Relaxed crystal structures

LiTiO(AsO4) (Pnma), relaxed in r2SCAN:
{"group": "Pnma", "cell": {"a": 7.505, "b": 6.589, "c": 7.461}, "sites": [["Li", "4b", 0, 0, 0.5], ["Ti", "4c", 0.3359, 0.25, 0.2756], ["As", "4c", 0.8734, 0.75, 0.1305], ["O", "4c", 0.1155, 0.25, 0.3348], ["O", "4c", 0.0628, 0.75, 0.01], ["O", "4c", 0.6888, 0.75, 1.0006], ["O", "8d", 0.8741, 0.5459, 0.2647]]}

TiAs2O7 (P21/c), relaxed in r2SCAN:
{"group": "P2_1/n", "cell": {"a": 5.128, "b": 12.953, "c": 8.261, "beta": 91.24}, "sites": [["Ti", "4e", 0.2058, 0.8465, 0.3455], ["As", "4e", 0.8123, 0.5157, 0.1901], ["As", "4e", 0.7068, 0.6893, 0.4392], ["O", "4e", 0.5042, 0.7583, 0.3213], ["O", "4e", 1.0176, 0.7252, 0.4266], ["O", "4e", 0.3984, 0.9656, 0.2586], ["O", "4e", 0.8975, 0.9273, 0.3797], ["O", "4e", 0.3396, 0.8849, 0.5627], ["O", "4e", 0.0948, 0.8199, 0.1261], ["O", "4e", 0.6848, 0.5622, 0.3695]]}

NaTi2(AsO4)3 (R-3), relaxed in r2SCAN:
{"group": "R-3", "cell": {"a": 8.87, "c": 22.188}, "sites": [["Na", "3a", 0, 0, 0], ["Na", "3b", 0, 0, 0.5], ["Ti", "6c", 0, 0, 0.142], ["Ti", "6c", 0, 0, 0.6426], ["As", "18f", 0.2876, 0.0007, 0.2501], ["O", "18f", 0.1771, -0.0087, 0.1875], ["O", "18f", 0.0316, 0.8368, 0.6886], ["O", "18f", 0.1754, 0.1646, 0.0842], ["O", "18f", 0.8536, 0.8103, 0.5851]]}

SrTi4(AsO4)6 (R-3), relaxed in r2SCAN:
{"group": "R-3", "cell": {"a": 8.558, "c": 23.292}, "sites": [["Sr", "3a", 0, 0, 0], ["Ti", "6c", 0, 0, 0.1465], ["Ti", "6c", 0, 0, 0.645], ["As", "18f", 0.2814, 0.0019, 0.252], ["O", "18f", 0.1791, 0.9863, 0.1889], ["O", "18f", 0.0933, 0.8779, 0.6962], ["O", "18f", 0.1628, 0.1867, 0.0883], ["O", "18f", 0.871, 0.7839, 0.6011]]}

CdTi4(AsO4)6 (R-3), relaxed in r2SCAN:
{"group": "R-3", "cell": {"a": 8.657, "c": 22.327}, "sites": [["Cd", "3a", 0, 0, 0], ["Ti", "6c", 0, 0, 0.1454], ["Ti", "6c", 0, 0, 0.6407], ["As", "18f", 0.2849, 0.0064, 0.2533], ["O", "18f", 0.1873, 0.0021, 0.1872], ["O", "18f", 0.0881, 0.8778, 0.6933], ["O", "18f", 0.1604, 0.1809, 0.0823], ["O", "18f", 0.8675, 0.7836, 0.5959]]}

CdTi4(AsO4)6 (P-1), relaxed in r2SCAN:
{"group": "P-1", "cell": {"a": 12.242, "b": 8.673, "c": 9.018, "alpha": 90.17, "beta": 88.7, "gamma": 90.98}, "sites": [["Cd", "2i", 0.1621, 0.1878, 0.3122], ["Ti", "2i", 0.3984, 0.2495, 0.4833], ["Ti", "2i", 0.125, 0.2548, 0.9587], ["Ti", "2i", 0.6176, 0.2464, 0.0284], ["Ti", "2i", 0.8834, 0.2528, 0.5246], ["As", "2i", 0.0033, 0.4812, 0.2491], ["As", "2i", 0.4918, 0.0284, 0.7569], ["As", "2i", 0.3617, 0.3878, 0.1211], ["As", "2i", 0.1462, 0.0998, 0.6234], ["As", "2i", 0.6553, 0.3988, 0.3773], ["As", "2i", 0.8587, 0.1134, 0.8767], ["O", "2i", 0.167, 0.0756, 0.0864], ["O", "2i", 0.3196, 0.4167, 0.5803], ["O", "2i", 0.8966, 0.0856, 0.3794], ["O", "2i", 0.606, 0.4252, 0.8952], ["O", "2i", 0.0639, 0.3298, 0.1663], ["O", "2i", 0.4426, 0.1818, 0.6667], ["O", "2i", 0.9275, 0.4093, 0.3909], ["O", "2i", 0.5826, 0.0977, 0.8773], ["O", "2i", 0.2591, 0.3449, 0.0058], ["O", "2i", 0.2559, 0.121, 0.5077], ["O", "2i", 0.7355, 0.2857, 0.4827], ["O", "2i", 0.7718, 0.2265, 0.9666], ["O", "2i", 0.438, 0.0755, 0.3693], ["O", "2i", 0.0819, 0.4399, 0.8697], ["O", "2i", 0.6142, 0.0724, 0.1706], ["O", "2i", 0.899, 0.3969, 0.6917], ["O", "2i", 0.4664, 0.2725, 0.0783], ["O", "2i", 0.0545, 0.2154, 0.5428], ["O", "2i", 0.5242, 0.3579, 0.4281], ["O", "2i", 0.9857, 0.1591, 0.9252], ["O", "2i", 0.3167, 0.3371, 0.2934], ["O", "2i", 0.1842, 0.1547, 0.7921], ["O", "2i", 0.6716, 0.3719, 0.1946], ["O", "2i", 0.8535, 0.1022, 0.687]]}

CdTi4(AsO4)6 (P21/c), relaxed in r2SCAN:
{"group": "P2_1/c", "cell": {"a": 12.637, "b": 8.915, "c": 8.908, "beta": 89.89}, "sites": [["Cd", "2a", 0, 0, 0], ["Ti", "4e", 0.1458, -0.0007, 0.2914], ["Ti", "4e", 0.3641, 0.0001, 0.7308], ["As", "4e", 0.2484, 0.7132, 0.5027], ["As", "4e", 0.3946, 0.1444, 0.3628], ["As", "4e", 0.1084, 0.1436, 0.6504], ["O", "4e", 0.1736, 0.8156, 0.382], ["O", "4e", 0.2814, 0.0741, 0.2859], ["O", "4e", 0.1005, 0.0991, 0.4662], ["O", "4e", 0.1573, 0.8995, 0.0856], ["O", "4e", 0.0924, 0.1682, 0.1524], ["O", "4e", 0.9912, 0.9364, 0.2515], ["O", "4e", 0.3097, 0.8239, 0.6238], ["O", "4e", 0.3936, 0.1016, 0.5444], ["O", "4e", 0.2181, 0.0869, 0.7337], ["O", "4e", 0.3371, 0.8915, 0.9136], ["O", "4e", 0.5067, 0.9322, 0.7346], ["O", "4e", 0.4016, 0.1699, 0.8488]]}
